Relaxed point defects in AsS (P21/c)

Each is one defect in a periodic cell, named by the atoms that it adds and removes. Nearby atoms may have rearranged, and its site needn't be the most stable one. Unless it was free, the lattice is the bulk crystal's, which may come from another functional.

Si in place of one As atom (As31S32Si, charge +1), loosely relaxed in r2SCAN+rVV10:
64
Lattice="-3.9226 0 8.9225 -9.2777 0 -8.9596 0 -13.5751 0" pbc="T T T"
S -7.755 -7.147 -6.347
S -9.866 -0.432 -5.819
S -10.039 -10.711 -5.73
As -9.843 -7.079 -5.525
S -7.875 -3.946 -5.483
As -9.943 -4.562 -4.884
As -5.958 -8.99 -4.096
As -5.338 -1.859 -3.949
S -8.011 -9.604 -3.453
As -6.037 -6.475 -3.444
S -6.153 -13.459 -3.227
As -9.39 -1.918 -2.859
S -8.12 -6.398 -2.612
S -11.62 -9.896 -2.414
S -4.949 -9.84 -2.283
S -6.255 -3.086 -2.308
S -3.057 -13.214 -2.043
S -9.278 -13.421 -1.889
As -8.273 -8.394 -1.59
As -1.728 -8.49 -1.548
S -11.683 -6.746 -1.45
S -5.04 -6.643 -1.433
As -5.145 -13.274 -1.218
S -3.193 -2.832 -1.089
S -9.851 -3.055 -0.996
As -11.235 -13.235 -0.829
As -12.501 -8.708 -0.709
As -5.866 -8.588 -0.659
As -5.261 -2.198 -0.51
As -11.789 -2.127 -0.36
As -7.73 -11.239 0.317
As -0.704 -4.973 0.633
As -7.27 -4.869 0.616
S -9.829 -10.53 0.77
As -7.941 -0.183 0.93
As -1.384 -0.218 1.034
As -1.271 -11.151 1.062
S -3.466 -10.773 1.144
S -1.539 -6.923 1.411
S -8.133 -6.814 1.358
As -11.508 -5.141 1.565
As -4.88 -5.058 1.57
S -3.548 -0.558 1.562
S -10.134 -0.151 1.564
S -6.889 -10.447 2.22
S -1.654 -3.739 2.244
S -8.212 -3.636 2.242
As -10.302 -11.673 2.613
S -5.062 -7.075 2.556
As -4.045 -12.272 2.727
S -7.243 -0.084 3.054
As -7.148 -7 3.373
S -5.16 -3.887 3.466
Si -1.882 -12.439 3.823
As -7.993 -11.651 3.771
As -7.228 -4.499 4.065
As -3.417 -9.028 4.767
As -2.503 -1.846 5.106
S -5.448 -9.651 5.462
As -3.452 -6.541 5.526
S -2.912 -13.18 5.678
As -6.862 -1.681 5.921
S -5.516 -6.469 6.396
S -3.705 -2.689 6.79

Si in place of one As atom (As31S32Si, atomic moments summing to 0.5 μB), loosely relaxed in r2SCAN+rVV10:
64
Lattice="-3.9226 0 8.9225 -9.2777 0 -8.9596 0 -13.5751 0" pbc="T T T"
As -7.617 -5.057 -7.28
S -9.562 -10.497 -6.778
S -7.779 -7.086 -6.299
S -9.692 -0.103 -5.885
As -9.869 -6.991 -5.457
S -7.904 -3.815 -5.434
As -10.501 -11.71 -5.143
Si -9.918 -4.484 -5.083
As -5.961 -8.998 -4.14
As -5.351 -1.873 -3.807
S -8.006 -9.672 -3.523
As -6.105 -6.498 -3.447
S -6.171 -13.481 -3.081
As -9.545 -1.821 -2.909
S -8.181 -6.485 -2.595
S -11.55 -9.855 -2.346
S -4.934 -9.853 -2.338
S -6.278 -3.074 -2.155
S -9.669 -13.339 -1.963
S -3.091 -13.245 -1.915
As -8.289 -8.518 -1.619
As -1.669 -8.449 -1.582
S -11.638 -6.69 -1.393
S -5.101 -6.68 -1.435
As -11.756 -13.329 -1.151
As -5.169 -13.274 -1.075
S -9.843 -2.928 -0.978
S -3.212 -2.846 -0.97
As -12.467 -8.659 -0.681
As -5.881 -8.656 -0.691
As -11.893 -2.248 -0.397
As -5.267 -2.202 -0.356
As -7.905 -11.385 0.316
As -1.287 -11.351 0.368
As -7.344 -4.913 0.641
As -0.756 -4.93 0.686
S -9.967 -10.749 0.909
S -3.344 -10.706 0.968
As -8.001 -0.31 1.038
As -1.404 -0.281 1.059
S -8.177 -6.874 1.379
S -1.556 -6.898 1.453
As -4.942 -5.097 1.571
S -10.083 -0.349 1.866
S -3.486 -0.306 1.897
S -6.904 -10.503 2.117
S -1.735 -3.631 2.231
S -8.271 -3.704 2.291
S -5.096 -7.122 2.55
As -10.232 -11.889 2.826
As -3.627 -11.856 2.876
S -7.009 -0.093 3.047
As -7.175 -7.082 3.383
S -5.209 -3.945 3.481
As -7.832 -11.701 3.77
As -7.264 -4.583 4.095
As -3.272 -8.945 4.821
As -2.645 -1.968 5.103
S -5.332 -9.588 5.423
As -3.345 -6.453 5.556
S -3.464 -13.548 5.804
As -6.868 -1.703 6.041
S -5.432 -6.414 6.388
S -3.614 -3.126 6.761

Si in place of one As atom (As31S32Si, charge -1), loosely relaxed in r2SCAN+rVV10:
64
Lattice="-3.9226 0 8.9225 -9.2777 0 -8.9596 0 -13.5751 0" pbc="T T T"
As -7.619 -5.054 -7.27
S -9.566 -10.512 -6.792
S -7.826 -7.055 -6.241
As -6.308 -11.876 -6.089
S -9.686 -0.127 -5.876
As -9.911 -6.857 -5.372
S -7.928 -3.819 -5.43
As -10.499 -11.73 -5.153
Si -9.968 -4.349 -4.859
As -5.991 -8.992 -4.16
As -5.369 -1.881 -3.835
S -8.019 -9.667 -3.507
As -6.12 -6.497 -3.467
S -6.183 -13.489 -3.098
As -9.594 -1.888 -2.937
S -8.171 -6.482 -2.564
S -4.933 -9.849 -2.372
S -11.526 -9.855 -2.344
S -6.29 -3.08 -2.178
S -9.676 -13.352 -1.929
S -3.097 -13.245 -1.933
As -8.269 -8.513 -1.598
As -1.666 -8.476 -1.585
S -5.074 -6.672 -1.458
S -11.645 -6.668 -1.443
As -11.769 -13.33 -1.152
As -5.176 -13.282 -1.096
S -9.871 -2.943 -0.961
S -3.216 -2.845 -0.991
As -12.455 -8.629 -0.702
As -5.844 -8.643 -0.71
As -11.916 -2.245 -0.395
As -5.271 -2.21 -0.383
As -7.937 -11.389 0.296
As -1.271 -11.397 0.36
As -7.298 -4.909 0.639
As -0.742 -4.903 0.717
S -9.982 -10.733 0.92
S -3.335 -10.747 0.944
As -8.037 -0.312 1.005
As -1.39 -0.33 1.069
S -8.129 -6.868 1.377
S -1.562 -6.848 1.515
As -4.891 -5.093 1.574
S -10.103 -0.335 1.87
S -3.477 -0.345 1.898
S -6.903 -10.506 2.087
S -8.237 -3.699 2.28
S -1.685 -3.62 2.288
S -5.052 -7.116 2.557
As -3.618 -11.887 2.86
S -7.02 -0.099 3.013
As -7.134 -7.074 3.386
S -5.17 -3.939 3.481
As -7.817 -11.703 3.747
As -7.23 -4.573 4.082
As -3.251 -8.972 4.812
As -2.657 -1.999 5.096
S -5.309 -9.635 5.432
As -3.361 -6.472 5.509
S -3.483 -13.538 5.805
As -6.884 -1.702 6.017
S -5.447 -6.455 6.36
S -3.66 -3.115 6.77

Sn in place of one As atom (As31S32Sn, charge -1), relaxed in r2SCAN+rVV10:
64
Lattice="-3.9226 0 8.9225 -9.2777 0 -8.9596 0 -13.5751 0" pbc="T T T"
As -7.605 -5.068 -7.281
S -9.544 -10.561 -6.86
S -7.784 -7.134 -6.351
As -6.295 -11.856 -6.07
S -9.704 -0.145 -5.867
As -9.886 -7.145 -5.541
S -7.785 -3.835 -5.46
As -10.493 -11.722 -5.193
Sn -10.056 -4.5 -4.608
As -5.983 -9.019 -4.15
As -5.391 -1.873 -3.867
S -8.001 -9.7 -3.474
As -6.099 -6.521 -3.468
S -6.203 -13.486 -3.11
As -9.642 -1.777 -2.861
S -8.145 -6.512 -2.559
S -4.909 -9.867 -2.365
S -11.507 -9.848 -2.354
S -6.307 -3.085 -2.218
S -9.707 -13.251 -1.898
S -3.12 -13.247 -1.946
As -8.235 -8.535 -1.57
As -1.663 -8.508 -1.591
S -5.045 -6.687 -1.467
S -11.663 -6.666 -1.449
As -5.195 -13.291 -1.106
As -11.788 -13.231 -1.082
S -3.231 -2.851 -1.027
S -9.904 -2.835 -0.891
As -5.804 -8.656 -0.7
As -12.456 -8.636 -0.706
As -5.285 -2.226 -0.415
As -11.95 -2.14 -0.31
As -1.274 -11.456 0.313
As -7.927 -11.367 0.315
As -7.268 -4.912 0.634
As -0.734 -4.879 0.71
S -3.326 -10.762 0.906
S -9.968 -10.705 0.942
As -8.033 -0.29 1.014
As -1.421 -0.375 1.086
S -8.11 -6.867 1.375
S -1.549 -6.889 1.388
As -4.859 -5.104 1.568
S -10.098 -0.314 1.883
S -3.508 -0.344 1.908
S -6.89 -10.49 2.106
S -1.735 -3.584 2.199
S -8.207 -3.69 2.264
S -5.037 -7.121 2.562
As -3.622 -11.868 2.834
S -7.013 -0.087 3.018
As -7.122 -7.062 3.387
S -5.146 -3.943 3.471
As -7.804 -11.692 3.762
As -7.213 -4.558 4.073
As -3.241 -8.998 4.793
As -2.743 -1.879 5.181
S -5.295 -9.659 5.42
As -3.39 -6.493 5.508
S -3.517 -13.429 5.875
As -6.91 -1.698 5.988
S -5.471 -6.48 6.355
S -3.71 -3.011 6.862

Sn in place of one As atom (As31S32Sn, charge +1), loosely relaxed in r2SCAN+rVV10:
64
Lattice="-3.9226 0 8.9225 -9.2777 0 -8.9596 0 -13.5751 0" pbc="T T T"
S -9.512 -10.434 -6.862
S -7.488 -7.202 -6.299
As -6.306 -11.943 -6.042
S -9.654 -0.028 -5.917
As -9.605 -7.129 -5.671
As -10.445 -11.621 -5.201
S -7.867 -3.812 -5
As -9.907 -4.647 -4.836
As -5.85 -9.125 -4.046
As -5.304 -1.928 -3.739
S -7.885 -9.903 -3.526
As -6.149 -6.646 -3.337
S -6.116 -13.517 -3.054
As -9.507 -1.55 -2.93
S -8.268 -6.724 -2.607
S -11.534 -9.73 -2.495
S -4.852 -9.919 -2.203
S -6.251 -3.098 -2.065
S -9.703 -13.116 -1.953
S -3.035 -13.286 -1.881
As -8.304 -8.774 -1.634
S -11.68 -6.571 -1.489
S -5.213 -6.761 -1.285
As -11.788 -13.175 -1.144
As -5.119 -13.284 -1.047
S -9.759 -2.703 -1.013
S -3.181 -2.881 -0.881
As -12.452 -8.575 -0.797
As -5.941 -8.795 -0.591
As -11.825 -2.103 -0.403
As -5.237 -2.198 -0.285
As -1.275 -11.296 0.311
As -7.862 -11.451 0.403
As -7.511 -5.159 0.393
As -0.689 -4.833 0.614
S -3.322 -10.645 0.936
S -9.928 -10.804 0.97
As -1.391 -0.225 1.041
As -7.966 -0.368 1.143
S -8.194 -7.117 1.239
S -1.378 -6.858 1.272
As -5.183 -4.971 1.502
Sn -11.301 -4.869 1.777
S -10.063 -0.404 1.932
S -3.465 -0.24 1.897
S -8.725 -3.985 2.003
S -6.883 -10.562 2.213
S -1.592 -3.681 2.302
S -5.124 -6.978 2.524
As -3.586 -11.776 2.858
S -6.988 -0.147 3.153
As -7.221 -7.188 3.284
S -5.778 -3.769 3.33
As -7.84 -11.752 3.857
As -7.679 -4.723 3.96
As -3.292 -8.815 4.703
As -2.64 -1.814 5.104
S -5.339 -9.498 5.314
As -3.431 -6.339 5.483
S -3.495 -13.431 5.815
As -6.819 -1.758 6.121
S -5.506 -6.342 6.345
S -3.533 -3.02 6.766
As -5.595 -8.411 7.258

Sn in place of one As atom (As31S32Sn, atomic moments summing to 0.6 μB), loosely relaxed in r2SCAN+rVV10:
64
Lattice="-3.9226 0 8.9225 -9.2777 0 -8.9596 0 -13.5751 0" pbc="T T T"
S -9.574 -10.513 -6.822
S -7.634 -7.258 -6.283
As -6.317 -11.857 -6.07
S -9.695 -0.111 -5.908
As -9.724 -7.112 -5.604
As -10.504 -11.716 -5.174
S -7.862 -3.836 -5.21
As -9.903 -4.586 -4.884
As -5.975 -9.031 -4.109
As -5.386 -1.88 -3.801
S -8.016 -9.703 -3.484
As -6.096 -6.536 -3.424
S -6.188 -13.478 -3.085
As -9.533 -1.658 -2.888
S -8.171 -6.509 -2.578
S -11.538 -9.881 -2.353
S -4.94 -9.894 -2.304
S -6.321 -3.07 -2.145
S -3.105 -13.265 -1.92
S -9.718 -13.208 -1.925
As -8.283 -8.534 -1.588
S -11.644 -6.703 -1.467
S -5.086 -6.71 -1.405
As -11.809 -13.26 -1.119
As -5.183 -13.273 -1.079
S -3.255 -2.864 -0.964
S -9.806 -2.802 -0.971
As -12.473 -8.659 -0.712
As -5.873 -8.685 -0.664
As -11.879 -2.182 -0.384
As -5.304 -2.194 -0.353
As -7.908 -11.359 0.343
As -1.313 -11.375 0.338
As -7.341 -4.936 0.601
As -0.807 -4.932 0.604
S -9.963 -10.71 0.942
S -3.366 -10.722 0.944
As -1.42 -0.307 1.045
As -8.022 -0.284 1.05
S -8.159 -6.898 1.344
S -1.512 -6.928 1.353
Sn -11.329 -4.993 1.541
As -4.953 -5.074 1.562
S -10.105 -0.314 1.878
S -3.497 -0.328 1.89
S -6.899 -10.498 2.151
S -8.339 -3.733 2.24
S -1.687 -3.721 2.266
S -5.093 -7.102 2.536
As -3.632 -11.869 2.855
S -7.024 -0.092 3.058
As -7.172 -7.096 3.369
S -5.286 -3.913 3.462
As -7.839 -11.7 3.795
As -7.323 -4.603 4.068
As -3.252 -9.005 4.797
As -2.654 -1.891 5.122
S -5.315 -9.647 5.393
As -3.349 -6.501 5.477
S -3.508 -13.501 5.828
As -6.899 -1.727 6.046
S -5.432 -6.459 6.312
S -3.584 -3.087 6.777
As -5.591 -8.485 7.296

In in place of one As atom (As31InS32, charge -2), relaxed in r2SCAN+rVV10:
64
Lattice="-3.9226 0 8.9225 -9.2777 0 -8.9596 0 -13.5751 0" pbc="T T T"
As -7.59 -5.127 -7.295
S -9.59 -10.553 -6.747
S -7.803 -7.164 -6.249
As -6.267 -11.805 -6.018
S -9.741 -0.175 -5.834
S -7.592 -3.806 -5.559
As -9.879 -7.11 -5.378
As -10.544 -11.776 -5.116
In -9.876 -4.445 -4.694
As -5.972 -9.032 -4.166
As -5.327 -1.842 -3.948
S -7.975 -9.744 -3.469
As -6.109 -6.54 -3.484
S -6.231 -13.489 -3.201
As -9.809 -2.265 -3.122
S -8.146 -6.554 -2.553
S -4.871 -9.876 -2.394
S -11.527 -9.816 -2.308
S -6.286 -3.092 -2.345
S -3.17 -13.197 -1.948
S -9.547 -13.109 -1.56
As -8.201 -8.587 -1.563
As -1.666 -8.447 -1.571
S -5.03 -6.698 -1.487
S -11.661 -6.634 -1.401
As -5.279 -13.285 -1.182
S -9.938 -3.011 -0.973
S -3.259 -2.802 -1.03
As -11.634 -13.247 -0.939
As -5.761 -8.677 -0.717
As -12.471 -8.604 -0.663
As -5.347 -2.224 -0.501
As -11.887 -2.195 -0.281
As -8.051 -11.343 0.242
As -1.265 -11.42 0.382
As -7.202 -4.924 0.546
As -0.782 -4.93 0.769
As -8.154 -0.209 0.876
S -3.334 -10.745 0.953
S -10.021 -10.611 1.026
As -1.406 -0.35 1.092
S -8.1 -6.865 1.282
S -1.583 -6.922 1.558
As -4.826 -5.13 1.553
S -3.514 -0.357 1.877
S -10.146 -0.259 1.924
S -6.902 -10.459 2.05
S -8.157 -3.668 2.133
S -1.713 -3.526 2.188
S -5.053 -7.141 2.549
As -3.655 -11.911 2.845
S -7.03 -0.112 2.952
As -7.16 -7.053 3.311
S -5.141 -3.943 3.433
As -7.723 -11.707 3.706
As -7.23 -4.535 3.977
As -3.243 -8.944 4.841
As -2.912 -1.922 5.228
S -5.305 -9.605 5.447
As -3.371 -6.438 5.555
S -3.359 -13.413 5.963
As -6.89 -1.634 5.988
S -5.465 -6.427 6.364
S -3.842 -2.991 6.974

In in place of one As atom (As31InS32), loosely relaxed in r2SCAN+rVV10:
64
Lattice="-3.9226 0 8.9225 -9.2777 0 -8.9596 0 -13.5751 0" pbc="T T T"
In -7.357 -4.934 -7.011
S -9.493 -10.445 -6.895
S -7.497 -7.302 -6.188
As -6.309 -11.932 -6.055
S -9.654 -0.025 -5.921
As -9.643 -7.13 -5.658
As -10.427 -11.607 -5.218
As -9.941 -4.637 -4.809
S -7.885 -3.84 -4.846
As -5.865 -9.121 -4.042
As -5.367 -1.924 -3.707
S -7.878 -9.927 -3.49
As -6.166 -6.645 -3.372
S -6.143 -13.501 -3.016
As -9.494 -1.55 -2.914
As -2.947 -1.756 -2.811
S -8.26 -6.743 -2.585
S -11.531 -9.733 -2.487
S -4.837 -9.919 -2.207
S -9.724 -13.104 -1.958
S -6.282 -3.069 -2.002
S -3.049 -13.276 -1.9
As -8.277 -8.777 -1.609
S -11.664 -6.559 -1.554
S -5.211 -6.751 -1.3
As -11.83 -13.173 -1.202
As -5.115 -13.26 -1.025
S -9.821 -2.701 -1.007
S -3.189 -2.862 -0.88
As -12.429 -8.536 -0.797
As -5.899 -8.774 -0.596
As -11.906 -2.093 -0.455
As -5.228 -2.168 -0.251
As -1.265 -11.312 0.289
As -7.882 -11.458 0.386
As -7.517 -5.141 0.424
As -0.473 -4.769 0.601
S -3.306 -10.636 0.917
S -9.935 -10.784 0.962
As -1.395 -0.234 1.041
As -8.006 -0.376 1.113
S -8.204 -7.108 1.239
S -1.258 -6.791 1.23
As -5.174 -4.975 1.513
S -10.1 -0.392 1.911
S -3.467 -0.225 1.896
S -8.712 -3.979 2.025
S -6.883 -10.586 2.195
S -1.524 -3.685 2.268
S -5.153 -6.988 2.524
As -3.567 -11.752 2.846
S -7.019 -0.175 3.122
As -7.248 -7.175 3.288
S -5.723 -3.798 3.365
As -7.841 -11.773 3.839
As -7.664 -4.704 3.962
As -3.322 -8.872 4.706
As -2.598 -1.814 5.044
S -5.355 -9.544 5.368
As -3.445 -6.375 5.425
S -3.482 -13.422 5.728
S -5.509 -6.375 6.308
S -3.556 -3.004 6.679
As -5.584 -8.405 7.295

In in place of one As atom (As31InS32, charge -1, atomic moments summing to 0.5 μB), loosely relaxed in r2SCAN+rVV10:
64
Lattice="-3.9226 0 8.9225 -9.2777 0 -8.9596 0 -13.5751 0" pbc="T T T"
S -9.554 -10.517 -6.845
S -7.649 -7.215 -6.221
As -6.3 -11.838 -6.064
S -9.679 -0.122 -5.917
As -9.744 -7.101 -5.575
As -10.476 -11.718 -5.19
S -7.94 -3.812 -5.139
As -9.968 -4.579 -4.846
As -6.025 -9.01 -4.148
As -5.427 -1.88 -3.8
S -8.034 -9.708 -3.454
As -6.157 -6.529 -3.486
S -6.196 -13.46 -3.089
As -3.007 -1.738 -2.883
As -9.502 -1.627 -2.886
S -8.198 -6.506 -2.56
S -11.519 -9.862 -2.329
S -4.935 -9.862 -2.349
S -6.353 -3.045 -2.126
S -3.104 -13.266 -1.934
S -9.724 -13.179 -1.901
As -8.265 -8.521 -1.564
S -11.644 -6.665 -1.491
S -5.089 -6.673 -1.461
As -11.816 -13.274 -1.108
As -5.179 -13.255 -1.09
S -3.278 -2.855 -0.96
S -9.774 -2.811 -0.986
As -12.466 -8.607 -0.712
As -5.832 -8.646 -0.696
As -11.849 -2.224 -0.382
As -5.319 -2.169 -0.343
As -7.899 -11.358 0.333
As -1.302 -11.391 0.327
As -7.339 -4.932 0.621
As -0.862 -4.93 0.58
S -9.946 -10.698 0.947
S -3.35 -10.728 0.946
As -8.031 -0.28 1.048
As -1.411 -0.325 1.041
S -8.149 -6.893 1.365
S -1.524 -6.93 1.364
In -11.424 -4.908 1.503
As -4.932 -5.082 1.554
S -10.106 -0.301 1.889
S -3.484 -0.334 1.896
S -6.879 -10.499 2.138
S -1.746 -3.75 2.268
S -8.315 -3.74 2.272
S -5.071 -7.108 2.534
As -3.608 -11.872 2.861
S -7.022 -0.091 3.055
As -7.149 -7.088 3.379
S -5.236 -3.927 3.465
As -7.817 -11.691 3.79
As -7.277 -4.598 4.082
As -3.223 -9.022 4.8
As -2.613 -1.904 5.121
S -5.286 -9.663 5.413
As -3.34 -6.514 5.442
S -3.486 -13.51 5.824
S -5.427 -6.478 6.277
S -3.556 -3.108 6.764
As -5.589 -8.479 7.303

C in place of one S atom (As32CS31, charge -2), loosely relaxed in r2SCAN+rVV10:
64
Lattice="-3.9226 0 8.9225 -9.2777 0 -8.9596 0 -13.5751 0" pbc="T T T"
As -7.607 -5.125 -7.32
S -9.618 -10.485 -6.686
S -7.786 -7.155 -6.329
S -9.683 -0.078 -5.796
As -9.873 -7.065 -5.507
S -7.872 -3.957 -5.415
As -10.568 -11.724 -5.06
As -9.94 -4.569 -4.806
As -5.968 -9.007 -4.192
As -5.183 -1.808 -3.88
S -8.026 -9.612 -3.551
As -6.045 -6.508 -3.486
S -6.163 -13.503 -3.094
S -8.114 -6.427 -2.627
As -9.498 -1.661 -2.492
S -4.96 -9.891 -2.391
S -11.582 -9.865 -2.303
S -6.06 -3.11 -2.242
S -3.114 -13.081 -1.921
As -8.268 -8.466 -1.629
As -1.725 -8.49 -1.611
S -5.036 -6.697 -1.477
S -11.705 -6.687 -1.395
C -9.835 -0.121 -1.413
As -5.185 -13.283 -1.09
S -2.996 -2.656 -1.014
As -11.625 -13.385 -0.911
S -10.085 -3.18 -0.818
As -12.54 -8.658 -0.671
As -5.851 -8.662 -0.736
As -12.117 -2.416 -0.369
As -5.078 -2.224 -0.426
As -8.54 -0.112 0.026
As -8.209 -11.178 0.071
As -1.286 -11.364 0.442
As -7.305 -4.848 0.587
As -0.714 -4.916 0.687
S -3.363 -10.75 1.012
S -10.158 -10.615 1.008
As -1.4 -0.288 1.155
S -8.127 -6.827 1.306
S -1.579 -6.894 1.438
As -4.9 -5.053 1.51
S -6.896 -10.662 1.825
S -10.064 -0.355 1.764
S -3.493 -0.352 1.971
S -8.218 -3.653 2.243
S -1.655 -3.708 2.336
S -5.054 -7.091 2.495
As -10.198 -11.969 2.814
As -3.685 -11.904 2.92
As -7.136 -7.035 3.311
S -5.147 -3.922 3.435
S -6.944 -0.199 3.352
As -7.74 -11.777 3.638
As -7.215 -4.531 4.039
As -3.276 -8.985 4.837
As -2.451 -1.818 5.216
S -5.343 -9.635 5.407
As -3.406 -6.484 5.549
As -6.737 -1.432 5.863
S -3.273 -13.44 5.969
S -5.498 -6.454 6.352
S -3.661 -3.105 6.618

C in place of one S atom (As32CS31), loosely relaxed in r2SCAN+rVV10:
64
Lattice="-3.9226 0 8.9225 -9.2777 0 -8.9596 0 -13.5751 0" pbc="T T T"
S -9.634 -10.409 -6.783
S -7.743 -7.1 -6.487
As -6.383 -11.857 -6.052
S -9.778 0.001 -5.822
As -9.813 -7.094 -5.62
S -7.91 -3.93 -5.489
As -10.606 -11.586 -5.14
As -9.952 -4.607 -4.873
As -5.836 -8.823 -4.171
As -5.363 -1.864 -3.784
S -7.892 -9.531 -3.637
As -6.046 -6.361 -3.363
S -6.2 -13.469 -3.103
As -9.675 -1.623 -2.86
As -2.975 -1.671 -2.819
S -8.146 -6.401 -2.598
S -9.372 -12.121 -2.385
S -4.871 -9.737 -2.359
S -6.331 -3.031 -2.127
C -10.173 -13.473 -2.036
S -3.136 -13.198 -1.887
As -8.265 -8.47 -1.703
S -11.618 -6.592 -1.572
As -12.269 -8.712 -1.269
S -5.091 -6.612 -1.338
As -11.901 -13.358 -1.07
As -5.23 -13.221 -1.092
S -3.279 -2.786 -0.898
S -9.901 -2.73 -0.928
As -5.879 -8.614 -0.693
As -12.021 -2.215 -0.356
As -5.345 -2.135 -0.329
As -8.008 -11.347 0.337
As -1.355 -11.297 0.378
As -0.786 -4.917 0.633
As -7.372 -4.899 0.673
S -10.067 -10.736 0.947
S -3.412 -10.622 0.958
As -8.081 -0.289 1.087
As -1.498 -0.217 1.136
S -1.568 -6.901 1.348
S -8.109 -6.899 1.394
As -11.567 -5.055 1.502
As -4.96 -4.978 1.595
S -10.163 -0.322 1.909
S -3.589 -0.219 1.953
S -6.986 -10.46 2.131
S -8.347 -3.723 2.32
S -1.705 -3.723 2.298
S -5.015 -7.016 2.58
As -3.73 -11.745 2.869
S -7.068 -0.055 3.074
As -7.098 -7.05 3.407
S -5.274 -3.828 3.493
As -7.896 -11.655 3.79
As -7.299 -4.554 4.119
As -2.734 -1.92 5.12
As -3.113 -8.925 5.206
As -3.478 -6.389 5.399
S -5.18 -9.746 5.484
S -3.61 -13.526 5.878
S -5.525 -6.461 6.318
S -3.647 -3.136 6.763
As -5.521 -8.478 7.351

C in place of one S atom (As32CS31, charge +2), loosely relaxed in r2SCAN+rVV10:
64
Lattice="-3.9226 0 8.9225 -9.2777 0 -8.9596 0 -13.5751 0" pbc="T T T"
As -7.658 -5.099 -7.1
S -9.502 -10.655 -6.754
S -7.587 -7.256 -6.455
S -10.379 -3.709 -6.451
C -9.126 -4.604 -5.88
As -9.725 -7.663 -5.817
S -9.711 -0.176 -5.824
As -10.526 -11.786 -5.09
As -9.801 -5.489 -4.31
As -5.982 -8.969 -4.181
As -5.319 -1.782 -3.833
S -8.116 -9.429 -3.584
As -5.942 -6.442 -3.623
S -6.157 -13.401 -3.102
As -9.526 -1.804 -2.85
S -8.052 -6.142 -2.728
S -11.569 -9.759 -2.277
S -5.092 -9.805 -2.321
S -6.238 -3.006 -2.2
S -9.632 -13.328 -1.934
S -3.083 -13.148 -1.908
As -8.399 -8.267 -1.717
As -1.856 -8.683 -1.629
S -5.15 -6.549 -1.546
S -11.971 -6.7 -1.231
As -11.706 -13.29 -1.086
As -5.172 -13.212 -1.091
S -3.188 -2.757 -0.97
S -9.808 -2.904 -0.91
As -6.013 -8.494 -0.743
As -12.711 -8.816 -0.617
As -5.254 -2.137 -0.383
As -11.84 -2.188 -0.302
As -0.267 -5.309 0.2
As -7.902 -11.224 0.303
As -1.282 -11.451 0.387
As -7.221 -4.742 0.675
S -9.958 -10.617 0.93
S -3.31 -10.739 0.998
As -7.973 -0.176 1.005
As -1.432 -0.372 1.122
S -1.498 -6.874 1.304
S -8.044 -6.74 1.334
As -4.828 -4.924 1.676
S -10.05 -0.23 1.849
S -3.516 -0.359 1.928
S -6.879 -10.373 2.104
S -8.207 -3.59 2.318
S -4.994 -6.99 2.602
As -10.195 -11.791 2.837
As -3.637 -11.902 2.894
S -6.967 -13.565 3.011
As -7.106 -6.971 3.365
S -5.166 -3.808 3.576
As -7.79 -11.609 3.743
As -7.236 -4.485 4.119
As -3.33 -8.923 4.86
As -2.66 -1.943 5.182
S -5.346 -9.732 5.367
As -3.678 -6.454 5.583
S -3.448 -13.531 5.879
As -6.837 -1.598 6.044
S -5.72 -6.575 6.434
S -3.616 -3.08 6.882

C in place of one S atom (As32CS31, charge -1, atomic moments summing to 0.6 μB), relaxed in r2SCAN+rVV10:
64
Lattice="-3.9226 0 8.9225 -9.2777 0 -8.9596 0 -13.5751 0" pbc="T T T"
S -9.688 -10.407 -6.763
S -7.754 -7.1 -6.479
As -6.34 -11.801 -6.062
S -9.778 -13.562 -5.807
As -9.824 -7.089 -5.612
S -7.923 -3.93 -5.474
As -10.636 -11.592 -5.098
As -9.967 -4.605 -4.859
As -5.847 -8.839 -4.18
As -5.328 -1.886 -3.831
S -7.895 -9.569 -3.647
As -6.06 -6.38 -3.376
S -6.216 -13.517 -3.155
As -9.656 -1.57 -2.769
S -8.162 -6.425 -2.617
S -4.882 -9.752 -2.364
S -6.289 -3.068 -2.174
S -9.185 -12.123 -2.082
C -10.107 -13.501 -1.858
S -3.158 -13.193 -1.916
As -8.277 -8.501 -1.719
S -11.642 -6.57 -1.553
As -1.608 -8.485 -1.549
As -12.278 -8.697 -1.251
S -5.113 -6.629 -1.347
As -11.857 -13.347 -1.06
As -5.261 -13.241 -1.143
S -9.961 -2.852 -0.938
S -3.251 -2.778 -0.93
As -5.901 -8.636 -0.698
As -12.045 -2.23 -0.366
As -5.331 -2.154 -0.373
As -8.002 -11.259 0.262
As -1.387 -11.298 0.391
As -7.37 -4.91 0.648
As -0.786 -4.906 0.642
S -3.459 -10.67 0.977
S -10.029 -10.61 0.994
As -8.093 -0.191 0.97
As -1.475 -0.217 1.143
S -8.106 -6.912 1.369
S -1.572 -6.896 1.353
As -11.572 -5.049 1.514
As -4.964 -4.989 1.584
S -10.16 -0.239 1.833
S -3.572 -0.263 1.939
S -6.96 -10.402 2.202
S -8.341 -3.727 2.288
S -1.714 -3.72 2.309
S -5.017 -7.029 2.567
As -3.751 -11.809 2.894
S -7.064 -0.062 2.962
As -7.104 -7.071 3.385
S -5.275 -3.836 3.478
As -7.842 -11.665 3.776
As -7.303 -4.565 4.09
As -2.717 -1.886 5.132
As -3.12 -8.91 5.224
As -3.504 -6.372 5.419
S -5.183 -9.741 5.504
S -3.616 -13.526 5.864
As -6.872 -1.657 6.069
S -5.551 -6.465 6.333
S -3.696 -3.114 6.741
